Relaxed structures from a DFT study of HCO adsorbed on Ir(111) precovered with 5.8 CH per nm²

They can include metastable forms and reference structures, such as a clean host or a free molecule. Learned potentials proposed many of the starting structures, and made any amorphous part.

A slab (C7H7Ir96O), relaxed in rev-vdW-DF2 with the first 64 atoms held:
111
Lattice="10.9144 0 0 -5.4572 9.4522 0 0 0 27.5" pbc="T T F"
Ir 1.364 0.788 6
Ir 4.093 0.788 6
Ir 6.822 0.788 6
Ir 9.55 0.788 6
Ir 0 3.151 6
Ir 2.729 3.151 6
Ir 5.457 3.151 6
Ir 8.186 3.151 6
Ir -1.364 5.514 6
Ir 1.364 5.514 6
Ir 4.093 5.514 6
Ir 6.822 5.514 6
Ir -2.729 7.877 6
Ir 0 7.877 6
Ir 2.729 7.877 6
Ir 5.457 7.877 6
Ir 0 0 8.228
Ir 2.729 0 8.228
Ir 5.457 0 8.228
Ir 8.186 0 8.228
Ir -1.364 2.363 8.228
Ir 1.364 2.363 8.228
Ir 4.093 2.363 8.228
Ir 6.822 2.363 8.228
Ir -2.729 4.726 8.228
Ir 0 4.726 8.228
Ir 2.729 4.726 8.228
Ir 5.457 4.726 8.228
Ir -4.093 7.089 8.228
Ir -1.364 7.089 8.228
Ir 1.364 7.089 8.228
Ir 4.093 7.089 8.228
Ir 0 1.575 10.456
Ir 2.729 1.575 10.456
Ir 5.457 1.575 10.456
Ir 8.186 1.575 10.456
Ir -1.364 3.938 10.456
Ir 1.364 3.938 10.456
Ir 4.093 3.938 10.456
Ir 6.822 3.938 10.456
Ir -2.729 6.301 10.456
Ir 0 6.301 10.456
Ir 2.729 6.301 10.456
Ir 5.457 6.301 10.456
Ir -4.093 8.665 10.456
Ir -1.364 8.665 10.456
Ir 1.364 8.665 10.456
Ir 4.093 8.665 10.456
Ir 1.364 0.788 12.684
Ir 4.093 0.788 12.684
Ir 6.822 0.788 12.684
Ir 9.55 0.788 12.684
Ir 0 3.151 12.684
Ir 2.729 3.151 12.684
Ir 5.457 3.151 12.684
Ir 8.186 3.151 12.684
Ir -1.364 5.514 12.684
Ir 1.364 5.514 12.684
Ir 4.093 5.514 12.684
Ir 6.822 5.514 12.684
Ir -2.729 7.877 12.684
Ir 0 7.877 12.684
Ir 2.729 7.877 12.684
Ir 5.457 7.877 12.684
Ir 0.005 0.001 14.869
Ir 8.192 -0.001 14.915
Ir 1.365 2.346 14.897
Ir -1.365 2.365 14.893
Ir 4.113 2.363 14.9
Ir 6.825 2.361 14.869
Ir -2.729 4.731 14.927
Ir 0.001 4.721 14.88
Ir 2.722 4.734 14.894
Ir 5.456 4.727 14.877
Ir -4.075 7.082 14.933
Ir -1.37 7.078 14.929
Ir 1.374 7.084 14.867
Ir 4.106 7.092 14.892
Ir -2.726 9.449 14.878
Ir 0.003 9.441 14.89
Ir 5.474 1.538 17.145
Ir -0.017 1.582 17.146
Ir 8.204 1.571 17.146
Ir -1.343 3.917 17.138
Ir 2.77 6.314 17.143
Ir 5.452 6.297 17.13
Ir -1.336 8.675 17.131
Ir 1.371 8.657 17.148
Ir 2.773 1.626 17.161
Ir 1.411 3.876 17.169
Ir 4.037 3.93 17.163
Ir 6.845 3.937 17.237
Ir -2.704 6.3 17.211
Ir 0.003 6.306 17.231
Ir 4.106 8.657 17.152
Ir -4.082 8.646 17.252
C 2.823 0.047 18.411
C 10.856 0.038 18.429
C 6.836 2.275 18.42
C 0.022 4.633 18.409
C 5.39 4.756 18.407
C 1.446 7.118 18.419
C -2.725 6.341 19.257
H 2.878 0.06 19.508
H 10.827 0.095 19.525
H 6.81 2.227 19.517
H 0.021 4.624 19.507
H 5.335 4.747 19.505
H 1.478 7.108 19.516
H 7.184 6.077 19.671
O -1.823 6.624 20.008

A slab (C7H7Ir96O), relaxed in rev-vdW-DF2 with the first 64 atoms held:
111
Lattice="10.9144 0 0 -5.4572 9.4522 0 0 0 27.5" pbc="T T F"
Ir 1.364 0.788 6
Ir 4.093 0.788 6
Ir 6.822 0.788 6
Ir 9.55 0.788 6
Ir 0 3.151 6
Ir 2.729 3.151 6
Ir 5.457 3.151 6
Ir 8.186 3.151 6
Ir -1.364 5.514 6
Ir 1.364 5.514 6
Ir 4.093 5.514 6
Ir 6.822 5.514 6
Ir -2.729 7.877 6
Ir 0 7.877 6
Ir 2.729 7.877 6
Ir 5.457 7.877 6
Ir 0 0 8.228
Ir 2.729 0 8.228
Ir 5.457 0 8.228
Ir 8.186 0 8.228
Ir -1.364 2.363 8.228
Ir 1.364 2.363 8.228
Ir 4.093 2.363 8.228
Ir 6.822 2.363 8.228
Ir -2.729 4.726 8.228
Ir 0 4.726 8.228
Ir 2.729 4.726 8.228
Ir 5.457 4.726 8.228
Ir -4.093 7.089 8.228
Ir -1.364 7.089 8.228
Ir 1.364 7.089 8.228
Ir 4.093 7.089 8.228
Ir 0 1.575 10.456
Ir 2.729 1.575 10.456
Ir 5.457 1.575 10.456
Ir 8.186 1.575 10.456
Ir -1.364 3.938 10.456
Ir 1.364 3.938 10.456
Ir 4.093 3.938 10.456
Ir 6.822 3.938 10.456
Ir -2.729 6.301 10.456
Ir 0 6.301 10.456
Ir 2.729 6.301 10.456
Ir 5.457 6.301 10.456
Ir -4.093 8.665 10.456
Ir -1.364 8.665 10.456
Ir 1.364 8.665 10.456
Ir 4.093 8.665 10.456
Ir 1.364 0.788 12.684
Ir 4.093 0.788 12.684
Ir 6.822 0.788 12.684
Ir 9.55 0.788 12.684
Ir 0 3.151 12.684
Ir 2.729 3.151 12.684
Ir 5.457 3.151 12.684
Ir 8.186 3.151 12.684
Ir -1.364 5.514 12.684
Ir 1.364 5.514 12.684
Ir 4.093 5.514 12.684
Ir 6.822 5.514 12.684
Ir -2.729 7.877 12.684
Ir 0 7.877 12.684
Ir 2.729 7.877 12.684
Ir 5.457 7.877 12.684
Ir 5.46 0.003 14.918
Ir 8.185 0.009 14.876
Ir 6.831 2.346 14.912
Ir -1.366 2.365 14.9
Ir 1.357 2.364 14.901
Ir 4.112 2.357 14.868
Ir -2.722 4.727 14.87
Ir 0 4.721 14.874
Ir 2.747 4.713 14.918
Ir 5.459 4.727 14.922
Ir -1.359 7.078 14.909
Ir 1.377 7.095 14.921
Ir 4.091 7.09 14.873
Ir 6.815 7.08 14.862
Ir 5.448 9.445 14.929
Ir -2.736 9.451 14.881
Ir 2.72 1.562 17.141
Ir 8.209 1.561 17.129
Ir 4.065 3.895 17.119
Ir 6.831 3.935 17.118
Ir 2.767 6.255 17.141
Ir 5.482 6.321 17.135
Ir 0.034 1.55 17.167
Ir 5.419 1.645 17.228
Ir -1.352 3.915 17.236
Ir 1.382 3.962 17.156
Ir -2.776 6.349 17.156
Ir 0.029 6.332 17.244
Ir -1.336 8.633 17.176
Ir -4.034 8.658 17.177
Ir 1.334 8.682 17.251
Ir 4.09 8.66 17.256
C 1.395 0.779 18.439
C 8.112 4.769 18.402
C 4.113 6.989 18.429
C 8.17 0.079 18.475
C 0.076 4.709 18.462
C -0.033 7.906 18.523
C 5.047 2.26 19.048
O 4.414 3.335 19.235
H 1.41 0.788 19.537
H 8.079 4.812 19.499
H 4.096 6.922 19.525
H 8.176 0.107 19.573
H 0.1 4.692 19.559
H -0.076 7.922 19.619
H 5.368 1.711 19.96

A slab (C7H7Ir96O), relaxed in rev-vdW-DF2 with the first 64 atoms held:
111
Lattice="10.9144 0 0 -5.4572 9.4522 0 0 0 27.5" pbc="T T F"
Ir 1.364 0.788 6
Ir 4.093 0.788 6
Ir 6.822 0.788 6
Ir 9.55 0.788 6
Ir 0 3.151 6
Ir 2.729 3.151 6
Ir 5.457 3.151 6
Ir 8.186 3.151 6
Ir -1.364 5.514 6
Ir 1.364 5.514 6
Ir 4.093 5.514 6
Ir 6.822 5.514 6
Ir -2.729 7.877 6
Ir 0 7.877 6
Ir 2.729 7.877 6
Ir 5.457 7.877 6
Ir 0 0 8.228
Ir 2.729 0 8.228
Ir 5.457 0 8.228
Ir 8.186 0 8.228
Ir -1.364 2.363 8.228
Ir 1.364 2.363 8.228
Ir 4.093 2.363 8.228
Ir 6.822 2.363 8.228
Ir -2.729 4.726 8.228
Ir 0 4.726 8.228
Ir 2.729 4.726 8.228
Ir 5.457 4.726 8.228
Ir -4.093 7.089 8.228
Ir -1.364 7.089 8.228
Ir 1.364 7.089 8.228
Ir 4.093 7.089 8.228
Ir 0 1.575 10.456
Ir 2.729 1.575 10.456
Ir 5.457 1.575 10.456
Ir 8.186 1.575 10.456
Ir -1.364 3.938 10.456
Ir 1.364 3.938 10.456
Ir 4.093 3.938 10.456
Ir 6.822 3.938 10.456
Ir -2.729 6.301 10.456
Ir 0 6.301 10.456
Ir 2.729 6.301 10.456
Ir 5.457 6.301 10.456
Ir -4.093 8.665 10.456
Ir -1.364 8.665 10.456
Ir 1.364 8.665 10.456
Ir 4.093 8.665 10.456
Ir 1.364 0.788 12.684
Ir 4.093 0.788 12.684
Ir 6.822 0.788 12.684
Ir 9.55 0.788 12.684
Ir 0 3.151 12.684
Ir 2.729 3.151 12.684
Ir 5.457 3.151 12.684
Ir 8.186 3.151 12.684
Ir -1.364 5.514 12.684
Ir 1.364 5.514 12.684
Ir 4.093 5.514 12.684
Ir 6.822 5.514 12.684
Ir -2.729 7.877 12.684
Ir 0 7.877 12.684
Ir 2.729 7.877 12.684
Ir 5.457 7.877 12.684
Ir 5.462 0.018 14.899
Ir 8.181 0.003 14.882
Ir 4.089 2.347 14.904
Ir 6.828 2.348 14.91
Ir -1.353 2.371 14.91
Ir 1.348 2.357 14.878
Ir -2.724 4.726 14.86
Ir 0 4.731 14.885
Ir 2.745 4.7 14.945
Ir 5.452 4.725 14.916
Ir -4.093 7.09 14.876
Ir -1.363 7.077 14.903
Ir 1.383 7.093 14.891
Ir 4.09 7.09 14.872
Ir -2.731 9.444 14.872
Ir -5.455 9.451 14.923
Ir -0.01 1.571 17.132
Ir 8.201 1.576 17.143
Ir 4.116 3.914 17.128
Ir 6.831 3.946 17.122
Ir -2.755 6.313 17.146
Ir 2.727 6.279 17.138
Ir 5.47 6.315 17.14
Ir -4.079 8.617 17.134
Ir 2.732 1.553 17.19
Ir -1.379 3.934 17.247
Ir 1.386 3.958 17.232
Ir 0.036 6.359 17.16
Ir -1.316 8.625 17.159
Ir 1.307 8.659 17.164
Ir 5.464 1.632 17.26
Ir 4.116 8.682 17.27
C 8.1 0.045 18.423
C 1.331 2.324 18.428
C 0.018 4.824 18.445
C 8.101 4.771 18.426
C 4.095 6.992 18.42
C -2.703 9.354 18.4
C 5.108 2.289 19.065
O 4.472 3.364 19.243
H 8.046 0.047 19.52
H 1.286 2.277 19.524
H 8.07 4.819 19.523
H -0.001 4.853 19.542
H 4.075 6.919 19.516
H -2.739 9.335 19.498
H 5.43 1.749 19.983

A slab (C7H7Ir96O), relaxed in rev-vdW-DF2 with the first 64 atoms held:
111
Lattice="10.9144 0 0 -5.4572 9.4522 0 0 0 27.5" pbc="T T F"
Ir 1.364 0.788 6
Ir 4.093 0.788 6
Ir 6.822 0.788 6
Ir 9.55 0.788 6
Ir 0 3.151 6
Ir 2.729 3.151 6
Ir 5.457 3.151 6
Ir 8.186 3.151 6
Ir -1.364 5.514 6
Ir 1.364 5.514 6
Ir 4.093 5.514 6
Ir 6.822 5.514 6
Ir -2.729 7.877 6
Ir 0 7.877 6
Ir 2.729 7.877 6
Ir 5.457 7.877 6
Ir 0 0 8.228
Ir 2.729 0 8.228
Ir 5.457 0 8.228
Ir 8.186 0 8.228
Ir -1.364 2.363 8.228
Ir 1.364 2.363 8.228
Ir 4.093 2.363 8.228
Ir 6.822 2.363 8.228
Ir -2.729 4.726 8.228
Ir 0 4.726 8.228
Ir 2.729 4.726 8.228
Ir 5.457 4.726 8.228
Ir -4.093 7.089 8.228
Ir -1.364 7.089 8.228
Ir 1.364 7.089 8.228
Ir 4.093 7.089 8.228
Ir 0 1.575 10.456
Ir 2.729 1.575 10.456
Ir 5.457 1.575 10.456
Ir 8.186 1.575 10.456
Ir -1.364 3.938 10.456
Ir 1.364 3.938 10.456
Ir 4.093 3.938 10.456
Ir 6.822 3.938 10.456
Ir -2.729 6.301 10.456
Ir 0 6.301 10.456
Ir 2.729 6.301 10.456
Ir 5.457 6.301 10.456
Ir -4.093 8.665 10.456
Ir -1.364 8.665 10.456
Ir 1.364 8.665 10.456
Ir 4.093 8.665 10.456
Ir 1.364 0.788 12.684
Ir 4.093 0.788 12.684
Ir 6.822 0.788 12.684
Ir 9.55 0.788 12.684
Ir 0 3.151 12.684
Ir 2.729 3.151 12.684
Ir 5.457 3.151 12.684
Ir 8.186 3.151 12.684
Ir -1.364 5.514 12.684
Ir 1.364 5.514 12.684
Ir 4.093 5.514 12.684
Ir 6.822 5.514 12.684
Ir -2.729 7.877 12.684
Ir 0 7.877 12.684
Ir 2.729 7.877 12.684
Ir 5.457 7.877 12.684
Ir 0.008 0.01 14.896
Ir 5.447 0.008 14.928
Ir 4.101 2.339 14.929
Ir 1.362 2.353 14.88
Ir 6.816 2.359 14.901
Ir 9.549 2.362 14.881
Ir -2.722 4.715 14.887
Ir 0.003 4.727 14.917
Ir 2.74 4.727 14.897
Ir 5.454 4.725 14.88
Ir -4.073 7.083 14.899
Ir -1.369 7.095 14.876
Ir 1.376 7.088 14.896
Ir 4.1 7.091 14.888
Ir -2.737 9.447 14.896
Ir 2.728 9.45 14.881
Ir -1.403 3.901 17.047
Ir -0.004 1.599 17.14
Ir 5.433 1.55 17.108
Ir 4.124 3.933 17.126
Ir -2.698 6.266 17.141
Ir 1.39 8.674 17.127
Ir 1.376 3.963 17.243
Ir 0.04 6.286 17.246
Ir 2.72 6.28 17.161
Ir 5.468 6.342 17.165
Ir -4.135 8.625 17.16
Ir 4.142 8.635 17.163
Ir 2.743 1.602 17.251
Ir 8.218 1.605 17.269
Ir 6.871 3.938 17.268
Ir -1.322 8.647 17.252
C 5.409 4.77 18.414
C -2.782 9.411 18.43
C 2.758 9.372 18.415
C 1.286 2.366 18.465
C 1.438 5.544 18.518
C -1.388 7.004 18.467
C 7.124 2.524 18.846
O 6.012 1.884 19.113
H 5.346 4.755 19.511
H 2.715 9.323 19.511
H -2.846 9.372 19.526
H 1.245 2.303 19.559
H 1.479 5.567 19.614
H -1.463 6.998 19.561
H 7.698 2.857 19.729

A slab (C7H7Ir96O), relaxed in rev-vdW-DF2 with the first 64 atoms held:
111
Lattice="10.9144 0 0 -5.4572 9.4522 0 0 0 27.5" pbc="T T F"
Ir 1.364 0.788 6
Ir 4.093 0.788 6
Ir 6.822 0.788 6
Ir 9.55 0.788 6
Ir 0 3.151 6
Ir 2.729 3.151 6
Ir 5.457 3.151 6
Ir 8.186 3.151 6
Ir -1.364 5.514 6
Ir 1.364 5.514 6
Ir 4.093 5.514 6
Ir 6.822 5.514 6
Ir -2.729 7.877 6
Ir 0 7.877 6
Ir 2.729 7.877 6
Ir 5.457 7.877 6
Ir 0 0 8.228
Ir 2.729 0 8.228
Ir 5.457 0 8.228
Ir 8.186 0 8.228
Ir -1.364 2.363 8.228
Ir 1.364 2.363 8.228
Ir 4.093 2.363 8.228
Ir 6.822 2.363 8.228
Ir -2.729 4.726 8.228
Ir 0 4.726 8.228
Ir 2.729 4.726 8.228
Ir 5.457 4.726 8.228
Ir -4.093 7.089 8.228
Ir -1.364 7.089 8.228
Ir 1.364 7.089 8.228
Ir 4.093 7.089 8.228
Ir 0 1.575 10.456
Ir 2.729 1.575 10.456
Ir 5.457 1.575 10.456
Ir 8.186 1.575 10.456
Ir -1.364 3.938 10.456
Ir 1.364 3.938 10.456
Ir 4.093 3.938 10.456
Ir 6.822 3.938 10.456
Ir -2.729 6.301 10.456
Ir 0 6.301 10.456
Ir 2.729 6.301 10.456
Ir 5.457 6.301 10.456
Ir -4.093 8.665 10.456
Ir -1.364 8.665 10.456
Ir 1.364 8.665 10.456
Ir 4.093 8.665 10.456
Ir 1.364 0.788 12.684
Ir 4.093 0.788 12.684
Ir 6.822 0.788 12.684
Ir 9.55 0.788 12.684
Ir 0 3.151 12.684
Ir 2.729 3.151 12.684
Ir 5.457 3.151 12.684
Ir 8.186 3.151 12.684
Ir -1.364 5.514 12.684
Ir 1.364 5.514 12.684
Ir 4.093 5.514 12.684
Ir 6.822 5.514 12.684
Ir -2.729 7.877 12.684
Ir 0 7.877 12.684
Ir 2.729 7.877 12.684
Ir 5.457 7.877 12.684
Ir 0.013 0.003 14.93
Ir 1.363 2.367 14.871
Ir 4.09 2.354 14.927
Ir 6.814 2.367 14.899
Ir 9.545 2.359 14.91
Ir -2.716 4.722 14.863
Ir 0.011 4.725 14.89
Ir 5.461 4.728 14.912
Ir -1.36 7.088 14.923
Ir 1.368 7.094 14.87
Ir 4.097 7.086 14.873
Ir 6.823 7.078 14.877
Ir -2.731 9.447 14.866
Ir -0.011 9.45 14.882
Ir 2.735 9.44 14.904
Ir 2.748 4.722 14.955
Ir 1.352 3.924 17.136
Ir 4.099 3.936 17.109
Ir -1.356 3.973 17.142
Ir -2.744 6.28 17.149
Ir 0.013 6.291 17.144
Ir 5.465 6.335 17.132
Ir -4.038 8.607 17.141
Ir -1.339 8.667 17.143
Ir 8.219 1.506 17.169
Ir 2.739 1.57 17.217
Ir 5.546 1.6 17.168
Ir 6.82 3.909 17.242
Ir 2.733 6.292 17.244
Ir 1.317 8.711 17.168
Ir -0.024 1.591 17.253
Ir 4.133 8.688 17.259
C -2.678 4.742 18.438
C 1.29 7.138 18.42
C -2.693 9.379 18.421
C 9.526 0.81 18.53
C 1.381 2.432 18.465
C 4.171 7.054 18.468
C 5.753 2.942 18.823
O 4.639 3.565 19.116
H -2.623 4.764 19.535
H 1.263 7.181 19.517
H -2.718 9.342 19.518
H 9.487 0.838 19.626
H 1.414 2.459 19.561
H 4.204 7.014 19.565
H 6.336 2.582 19.689
